Relaxed structures from a DFT study of an O vacancy near the interface of amorphous Al2O3 on amorphous InGa3Zn2O8

They can include metastable forms and reference structures, such as a clean host or a free molecule. Learned potentials proposed many of the starting structures, and made any amorphous part.

A periodic cell (Al104Ga60In20O315Zn40), relaxed in HSE06:
539
Lattice="11 11 0 -11 11 0 0 0 25.3497" pbc="T T T"
Ga -2.625 3.942 0.221
O -3.132 9.358 0.182
O 7.878 9.367 0.216
O 0.279 9.887 0.237
Ga -2.631 14.962 0.218
O 0.301 20.902 0.289
In 2.531 3.887 0.418
In 2.525 14.897 0.394
Zn 3.594 11.687 0.649
O -5.394 7.192 0.687
O 5.612 7.197 0.699
Zn -3.494 11.279 0.682
Zn 7.552 11.308 0.686
Zn -7.401 11.688 0.687
Ga -1.42 9.069 0.899
Ga -5.462 16.23 0.932
Ga -1.402 20.087 0.919
Ga 3.44 7.335 0.965
Ga 5.549 16.24 0.952
O -2.033 16.542 1.048
Ga 3.468 18.335 0.987
O 3.685 5.467 1.112
O 3.691 16.462 1.123
O -2.059 5.493 1.166
In -0.019 6.183 1.246
O 1.516 7.712 1.164
O -5.183 14.185 1.214
O 5.813 14.196 1.194
In -0.002 17.19 1.226
O 1.535 18.716 1.186
O -2.003 2.871 1.601
O 0.364 11.98 1.65
O 2.996 13.306 1.647
O -2.075 13.917 1.622
O 0.354 0.988 1.75
Zn -0.057 2.873 1.685
O 3.292 10.118 1.714
O -8.011 13.307 1.691
Zn -0.111 13.864 1.664
Zn 1.442 9.709 1.849
O -7.708 10.139 1.774
Zn -9.547 9.674 1.911
O -2.018 10.49 2.124
O 9.002 10.541 2.143
O -4.655 11.4 2.231
O 6.307 11.366 2.18
O -1.117 7.795 2.316
O 0.726 15.479 2.335
O -1.117 18.795 2.307
O 0.753 4.481 2.362
Ga 6.087 13.109 2.61
O 3.935 7.822 2.737
Ga -4.856 13.145 2.662
Zn -2.713 17.396 2.66
O -5.006 5.536 2.787
Zn -2.699 6.468 2.773
O -7.048 7.834 2.763
O -5.011 16.52 2.758
O 7.261 8.01 3.047
Ga -0.699 11.383 3.03
O -3.753 8.064 3.101
Zn -2.331 3.747 3.246
Ga 10.309 11.377 3.151
Ga -5.368 7.311 3.343
Ga 5.625 7.3 3.265
Ga 3.86 9.902 3.426
Ga 2.87 13.032 3.431
Zn -2.209 14.556 3.428
Ga -7.125 9.907 3.482
In 7.307 10.011 3.451
In -3.668 10.075 3.538
Ga -8.09 13.026 3.481
O 0.388 9.85 3.569
O 0.367 20.81 3.618
O 4.695 13.546 3.842
O 0.932 6.736 3.881
O 7.332 13.467 3.918
O -6.281 13.563 3.881
Zn -6.237 15.59 3.888
Zn 4.757 15.592 3.895
O 0.917 17.725 3.934
Ga -0.292 8.103 3.953
O -1.016 12.88 4.01
Ga -0.338 19.057 3.965
Ga 1.285 4.834 4.095
O 2.875 11.367 4.108
Ga 1.262 15.783 4.08
Zn 2.77 7.178 4.242
O -8.136 11.366 4.165
O -3.738 13.399 4.157
O -2.347 16.288 4.243
O -0.943 1.811 4.324
O -2.32 5.284 4.312
Zn 2.773 18.169 4.275
O -5.555 9.829 4.425
O 5.432 9.793 4.355
O 1.875 14.008 4.549
O 1.846 2.992 4.579
O 3.128 5.282 4.68
O 3.117 16.28 4.665
O -8.008 8.929 5.032
O 2.986 8.928 4.994
O 8.616 10.681 4.955
O 5.285 7.255 5.131
Zn -9.398 10.32 5.127
Zn 1.608 10.353 5.1
O -2.371 10.737 5.063
O -5.784 7.25 5.174
Ga 8.324 12.539 5.199
Ga -2.347 12.617 5.399
O -0.943 8.039 5.638
Ga -5.279 13.536 5.552
Ga 5.457 13.465 5.57
O 5.891 15.264 5.616
O -5.108 15.385 5.588
O -1.104 18.948 5.62
O 0.562 4.694 5.838
O 0.508 15.683 5.815
Zn -0.304 2.936 5.894
Ga 4.656 8.868 5.918
Ga -6.343 8.865 5.978
In -3.356 16.427 6.049
O 6.651 12.188 6.111
In -3.222 5.005 6.206
Zn 4.715 5.955 6.383
Zn 4.748 16.863 6.385
O -2.242 2.865 6.505
In 2.509 3.803 6.499
O -4.095 12.419 6.496
Zn -0.846 14.387 6.473
In 2.37 14.82 6.52
Zn -0.242 17.345 6.532
Zn -0.24 6.334 6.594
In -1.877 9.559 6.744
In 9.137 9.609 6.708
O 0.641 10.302 6.725
O 4.017 13.429 6.731
O -6.796 13.473 6.708
O 0.539 21.245 6.697
O 4.555 10.444 6.959
O -6.374 10.454 7.012
O 7.112 9.199 7.248
O -3.893 9.173 7.281
O -1.712 16.214 7.275
Ga -4.614 10.847 7.427
Ga 6.317 10.839 7.359
O 0.982 2.464 7.45
O -1.817 5.725 7.457
O 1.345 7.059 7.487
O 1.299 18.042 7.488
O -4.731 6.004 7.643
O 0.874 13.585 7.574
O -4.664 17.118 7.59
O 3.66 5.086 7.73
O 4.231 8.041 7.718
Zn 1.393 11.725 7.73
O 3.595 16.065 7.721
O -6.797 8.049 7.766
Ga 0.887 8.758 7.799
Zn -9.566 11.567 7.787
Ga 0.848 19.728 7.822
O 8.871 11.271 8.116
O -2.165 11.227 8.196
Ga -6.554 12.888 8.422
Ga 4.399 12.898 8.438
O -0.915 19.765 8.439
O -0.859 8.815 8.471
In 8.032 13.233 8.484
Ga 3.846 9.779 8.608
In -3.082 13.139 8.586
Zn 2.881 6.723 8.709
Ga -7.124 9.772 8.66
O 6.099 12.168 8.692
Zn 2.87 17.675 8.698
In -4.837 7.794 8.794
In 6.152 7.86 8.796
O -7.875 11.724 8.839
O 3.083 11.705 8.817
O -8.963 9.523 8.913
O -4.949 12.062 8.861
O -3.935 14.991 8.944
Ga -5.614 15.824 8.861
Ga 5.415 15.812 8.921
O 2.078 9.4 8.995
O -3.892 3.997 9.058
Ga 0.371 2.754 9.213
Zn -2.229 5.157 9.238
Zn -2.255 16.095 9.17
Ga 0.341 13.744 9.366
O -1.35 3.229 9.538
O 5.439 9.709 9.626
O -1.422 14.183 9.557
O -6.535 14.281 9.624
O 4.458 14.275 9.643
O 0.251 0.879 9.699
O -5.574 9.597 9.718
Ga 9.572 10.984 9.836
O 0.238 11.868 9.78
O 1.604 3.956 9.859
O 4.864 6.294 9.907
O -3.191 7.245 9.949
Ga -1.483 7.898 9.922
Ga -1.434 10.962 9.898
O 1.592 14.97 9.924
O -3.218 18.224 9.91
Ga -1.519 18.892 9.928
O -6.161 6.276 9.958
O -0.915 17.198 10.235
Zn 1.933 11.004 10.336
O -0.864 6.242 10.353
Zn -9.055 11.063 10.36
Zn 6.262 11.269 10.558
O -2.834 12.009 10.649
O 8.193 12.045 10.583
O 2.1 17.916 10.64
O 2.249 6.871 10.727
Zn -4.782 11.15 10.662
Ga 3.084 3.324 10.823
Ga 3.083 14.346 10.858
O -1.23 9.455 11.015
O -1.246 20.469 10.971
In 0.765 5.395 11.227
In 0.702 16.422 11.204
O -8.043 9.81 11.366
O 2.986 9.814 11.384
O -8.569 12.738 11.516
O 2.438 12.737 11.513
In -1.844 2.631 11.685
Ga 4.318 6.388 11.701
In -1.884 13.6 11.727
Zn -3.274 17.294 11.723
Zn -3.185 6.316 11.754
Ga 4.421 17.37 11.762
Ga 2.188 19.282 11.904
O 3.558 4.644 12.034
Ga 2.206 8.307 11.956
O -0.018 3.56 12.084
O -5.715 12.006 12.133
O 5.319 12.042 12.076
O -0.06 14.548 12.058
O -2.853 15.461 12.149
O 3.584 15.66 12.057
O -2.817 4.465 12.152
O 5.988 6.955 12.349
O -4.942 6.934 12.402
Zn -7.352 11.136 12.589
Zn 3.676 11.178 12.551
O -0.716 1.07 12.799
Ga 1.061 1.539 12.8
O -0.714 12.057 12.833
Ga 1.068 12.514 12.8
Ga -1.179 20.084 12.835
Ga -1.156 9.085 12.874
O -2.555 18.845 12.916
O 3.475 7.467 13.033
O -2.514 7.833 12.982
O 0.619 8.318 13.008
O 3.481 18.465 12.99
O 0.596 19.306 12.971
O 0.689 5.648 13.322
O 0.651 16.638 13.294
Ga 6.2 12.862 13.424
Ga 6.686 8.243 13.514
O -9.062 11.055 13.539
O 1.971 11.056 13.536
Ga -4.819 12.855 13.45
Ga -4.269 8.24 13.559
O -2.975 13.107 13.641
O 8.041 13.112 13.624
O -5.011 14.662 13.721
O 6.006 14.667 13.708
Al -3.168 4.097 13.845
Zn 4.122 4.157 13.776
O -4.426 10.034 13.805
O 6.552 10.036 13.787
Al -3.184 15.095 13.848
Al 0.132 15.052 13.826
Zn 4.135 15.143 13.791
Al 0.154 4.067 13.855
O 1.374 2.794 14.045
O 1.36 13.793 14.031
Al 0.728 7.065 14.304
Al 0.708 18.058 14.269
O 9.708 10.021 14.411
O -1.282 10.016 14.455
O -1.462 4.04 14.602
Ga -1.547 11.935 14.595
Ga 9.447 11.949 14.566
O -1.472 15.026 14.594
O -3.498 5.611 14.808
Al -7.255 7.504 14.835
O -3.501 16.614 14.799
Al 3.754 7.504 14.856
O 4.212 5.707 15.043
O 4.21 16.712 15.034
O -5.218 7.613 15.107
O 5.786 7.612 15.098
O -7.61 9.309 15.101
O 3.405 9.309 15.116
O 5.531 12.36 15.13
Al -8.977 10.478 15.173
Al 2.044 10.478 15.169
O -5.469 12.356 15.157
O 2.105 6.819 15.316
O -0.653 7.286 15.34
Al -4.507 10.838 15.342
Al 6.49 10.839 15.324
O 2.094 17.812 15.27
O -0.67 18.287 15.303
O 3.32 3.436 15.523
O 3.318 14.435 15.516
Al -5.115 5.796 15.643
Al -5.113 16.794 15.642
Al -2.213 6.496 15.738
Al -2.223 17.499 15.741
Al 1.508 2.519 15.821
Al 1.504 13.519 15.813
O -0.439 1.914 15.862
O 0.848 4.298 15.881
Al 2.553 5.133 15.873
O -2.914 11.375 15.925
O 8.087 11.374 15.906
O -0.431 12.914 15.877
O 0.842 15.296 15.876
Al 2.543 16.136 15.86
Al -1.03 20.001 15.908
Al -1.018 8.997 15.962
O 0.712 9.659 16.045
O 0.685 20.663 16.049
O -2.702 8.217 16.106
O -8.675 11.963 16.059
O 2.333 11.967 16.055
O -2.697 19.228 16.102
Al -6.177 13.708 16.186
Al 4.825 13.704 16.175
Al -1.139 3.571 16.382
Al -1.133 14.576 16.379
O -5.232 9.796 16.537
O 5.778 9.801 16.53
O -5.141 15.134 16.504
O 5.855 15.133 16.496
Al 6.634 8.219 16.746
Al -6.9 9.356 16.747
Al -4.371 8.215 16.754
Al 4.114 9.36 16.757
O -1.954 5.189 16.938
O -1.95 16.191 16.933
O -2.838 2.878 16.958
O -6.914 7.642 17.004
O 4.106 7.645 17.02
O -2.832 13.88 16.961
O -4.261 6.378 17.188
O -4.246 17.382 17.178
Al -3.618 4.426 17.366
Al -3.613 15.425 17.368
Al -2.951 12.22 17.485
Al 8.055 12.214 17.472
O 2.654 5.3 17.617
O -8.064 10.2 17.637
O 2.955 10.208 17.647
O 2.643 16.307 17.603
O -6.612 12.953 17.678
O 4.399 12.952 17.67
O 1.629 2.579 17.774
Al 1.209 9.632 17.775
O 1.634 13.582 17.769
Al 1.185 20.628 17.785
Al -8.238 12.031 17.921
Al 2.772 12.04 17.915
Al 2.935 6.974 18.15
O -0.724 9.129 18.101
Al 2.93 17.975 18.147
O -0.713 20.129 18.146
O -0.587 3.483 18.194
O 1.484 7.967 18.237
O -0.582 14.489 18.196
O 1.48 18.963 18.24
Al 1.277 4.343 18.349
O -4.374 11.623 18.339
O 6.633 11.619 18.331
Al 1.274 15.347 18.344
Al 0.02 1.821 18.54
O -4.071 8.536 18.48
O 6.931 8.537 18.474
O -1.537 11.836 18.475
O 9.46 11.834 18.478
Al 0.023 12.821 18.528
O 0.214 5.742 18.59
O -10.014 11.229 18.587
O 0.989 11.227 18.576
O 0.212 16.745 18.605
Al -3.658 6.836 18.941
Al -3.66 17.838 18.938
Al -1.442 5.071 18.951
Al -0.158 7.446 18.955
Al -1.443 16.073 18.96
Al -0.163 18.451 18.971
O -3.396 4.79 19.086
O -1.911 6.875 19.083
O -3.398 15.786 19.087
O -1.916 17.872 19.087
Al -5.776 12.554 19.219
Al 5.236 12.557 19.213
Al -1.44 10.271 19.333
Al -4.534 10.06 19.406
Al 6.476 10.065 19.397
Al 9.563 10.274 19.353
O -6.204 9.364 19.625
O 4.812 9.364 19.632
O -7.519 11.937 19.673
O 3.494 11.941 19.667
O 3.553 6.8 19.774
O 3.56 17.798 19.765
O 1.975 4.257 20.076
O -4.944 6.443 20.099
O 6.05 6.439 20.093
O -4.948 13.91 20.14
O 6.065 13.914 20.13
O 1.981 15.257 20.064
O -2.931 10.11 20.213
O 8.068 10.095 20.221
O 0.576 12.913 20.241
O 0.574 1.917 20.25
Al -9.914 11.171 20.481
Al 1.088 11.164 20.465
Al -4.766 15.699 20.529
Al 6.24 15.702 20.526
Al -6.002 7.843 20.614
Al 5.002 7.841 20.621
O 2.195 9.748 20.58
O -8.814 9.751 20.592
O -5.2 11.462 20.625
O 5.818 11.469 20.621
O -1.115 4.705 20.672
O 0.282 7.502 20.671
Al -7.134 10.469 20.675
Al 3.871 10.471 20.665
O -1.128 15.711 20.683
O 0.271 18.507 20.69
Al 3.038 5.501 20.825
O -0.457 10.335 20.759
Al 3.039 16.502 20.817
O -0.464 21.356 20.785
Al 1.406 14.044 21.239
Al 1.403 3.044 21.254
O 4.46 4.599 21.4
O 4.462 15.599 21.384
Al 0.139 5.834 21.526
Al 1.822 8.155 21.521
O -4.652 8.632 21.548
Al -4.337 12.81 21.486
Al 6.678 12.823 21.478
Al 0.139 16.831 21.538
Al 1.816 19.16 21.532
O 6.349 8.612 21.573
O 1.894 6.259 21.924
O -7.314 8.217 21.867
O 3.688 8.212 21.868
Al -3.289 9.593 21.873
Al 7.714 9.58 21.882
O 1.899 17.264 21.917
O -3.719 4.879 22.028
O -2.662 13.355 21.964
O 8.353 13.354 21.976
O -3.727 15.885 22.031
Al -2.027 4.229 22.147
Al -2.048 15.212 22.141
O 2.783 13.454 22.242
O -9.894 11.422 22.276
O 1.108 11.408 22.257
O -8.223 13.461 22.266
O 0.505 3.991 22.401
O 0.519 15 22.386
O -6.995 10.941 22.481
O 4.015 10.936 22.467
Al -0.277 10.182 22.573
Al -0.274 21.191 22.595
O -1.807 9.064 22.7
Al -6.77 14.388 22.673
Al 4.23 14.387 22.653
O -1.802 20.063 22.712
O -1.133 6.041 22.75
O -3.799 11.116 22.829
O 7.21 11.108 22.84
O 5.719 13.453 22.838
O -1.116 17.035 22.782
O -5.289 13.439 22.853
O 0.906 8.83 23.02
Al -8.424 11.832 23.047
Al 2.582 11.827 23.019
O 0.92 19.846 23.038
Al -4.345 5.771 23.431
O -5.908 6.412 23.397
O 5.089 6.413 23.416
Al -4.343 16.783 23.435
Al -1.67 7.481 23.529
Al -6.708 7.925 23.468
Al 4.299 7.932 23.469
Al -5.528 10.821 23.507
Al 5.477 10.822 23.504
Al -2.462 12.381 23.457
Al 8.54 12.366 23.46
Al -1.659 18.482 23.547
O -0.96 11.488 23.841
O -1.667 3.786 23.945
O 10.039 11.48 23.879
O -1.678 14.76 23.928
O -3.34 7.117 24.011
O -3.338 18.129 24.017
Al 0.098 3.965 24.076
O -5.528 9.153 24.109
O 5.474 9.16 24.123
Al 0.088 14.991 24.056
O -6.876 14.474 24.435
O 4.12 14.489 24.411
O -8.023 8.034 24.637
O 2.966 8.032 24.619
O -8.833 11.563 24.701
O 2.164 11.563 24.667
O -4.297 4.599 24.822
Al 1.127 8.388 24.762
Al -5.217 13.578 24.783
Al 5.777 13.598 24.763
O -4.306 15.596 24.819
Al 1.147 19.404 24.782
O -5.807 11.846 24.916
O 5.187 11.868 24.891
O -3.41 12.897 24.863
O 7.596 12.915 24.861
O 0.975 5.147 25.023
O -0.658 7.693 24.973
Al -4.349 8.193 25.032
Al 6.66 8.204 25.047
O 0.985 16.167 24.996
O -0.636 18.726 24.977
O 0.574 2.595 25.082
O 0.566 13.615 25.05
Al 0.458 0.753 25.236
Al 0.452 11.764 25.17
